Relaxed structures: Fm-3m Ca(100) on Cmcm AgCuS(010)

2 cells of Ca(100) on 1 of AgCuS(010), with [011] along [100]; the film is strained by +3.3% and +0.1% in the plane and −2.7% along its normal. The learned potential PET-MAD placed the film on the substrate, for up to three pairs of terminations. DFT then relaxed up to 6 Å on each side of the interface, with the rest of the substrate held and the rest of the film rigid, and the same atoms of each slab alone.

The interface (Ag14Ca10Cu14S14), relaxed in r2SCAN+rVV10:
52
Lattice="3.9339 0 0 0 8.1124 0 0 0 48" pbc="T T F"
S 0.013 6.081 7.012
Cu 1.98 6.078 8.069
Ag 0.013 4.114 8.433
Ag 0.008 8.044 8.437
Cu 1.973 2.011 8.964
S 0.005 2.028 9.719
S 1.974 6.084 10.414
Cu 0.008 6.078 11.493
Ag 1.974 4.082 11.816
Ag 1.966 8.078 11.83
Cu 3.933 2.024 12.042
S 1.967 2.028 13.135
S 0 6.084 13.771
Cu 1.967 6.084 14.856
Ag 0 0 15.133
Ag 0 4.056 15.133
Cu 1.967 2.028 15.409
S 0 2.028 16.494
S 1.967 6.084 17.13
Cu 0 6.084 18.215
Ag 1.967 0 18.492
Ag 1.967 4.056 18.492
Cu 0 2.028 18.768
S 1.967 2.028 19.853
S 0 6.084 20.489
Cu 1.967 6.084 21.575
Ag 0 0 21.851
Ag 0 4.056 21.851
Cu 1.967 2.028 22.127
S 0 2.028 23.212
S 1.967 6.084 23.849
Ag 1.97 3.699 24.231
Cu 3.934 6.233 24.909
Cu 3.913 1.767 25.621
Ag 1.868 7.934 25.941
Cu 2.035 5.279 26.31
S 1.956 2.426 26.375
S 0.06 5.061 27.436
Ag 3.743 0.334 27.927
Cu 1.731 6.749 28.307
Ca 1.959 3.71 28.868
Ag 3.747 6.309 29.994
S 3.886 2.356 30.308
Ca 1.88 0.435 30.564
Ca 3.873 2.537 33.036
Ca 3.867 6.423 33.015
Ca 1.904 0.43 35.742
Ca 1.904 4.486 35.742
Ca 3.869 2.454 38.426
Ca 3.869 6.51 38.426
Ca 1.905 0.421 41.042
Ca 1.905 4.477 41.042

The strained slab of Fm-3m Ca(100) alone (Ca10), relaxed in r2SCAN+rVV10:
10
Lattice="3.9339 0 0 0 8.1124 0 0 0 24" pbc="T T F"
Ca 1.919 0.393 6.701
Ca 1.919 4.449 6.701
Ca 3.883 2.425 9.317
Ca 3.883 6.482 9.317
Ca 1.918 0.402 11.999
Ca 1.918 4.459 11.999
Ca 3.883 2.426 14.683
Ca 3.883 6.482 14.683
Ca 1.919 0.393 17.299
Ca 1.919 4.449 17.299
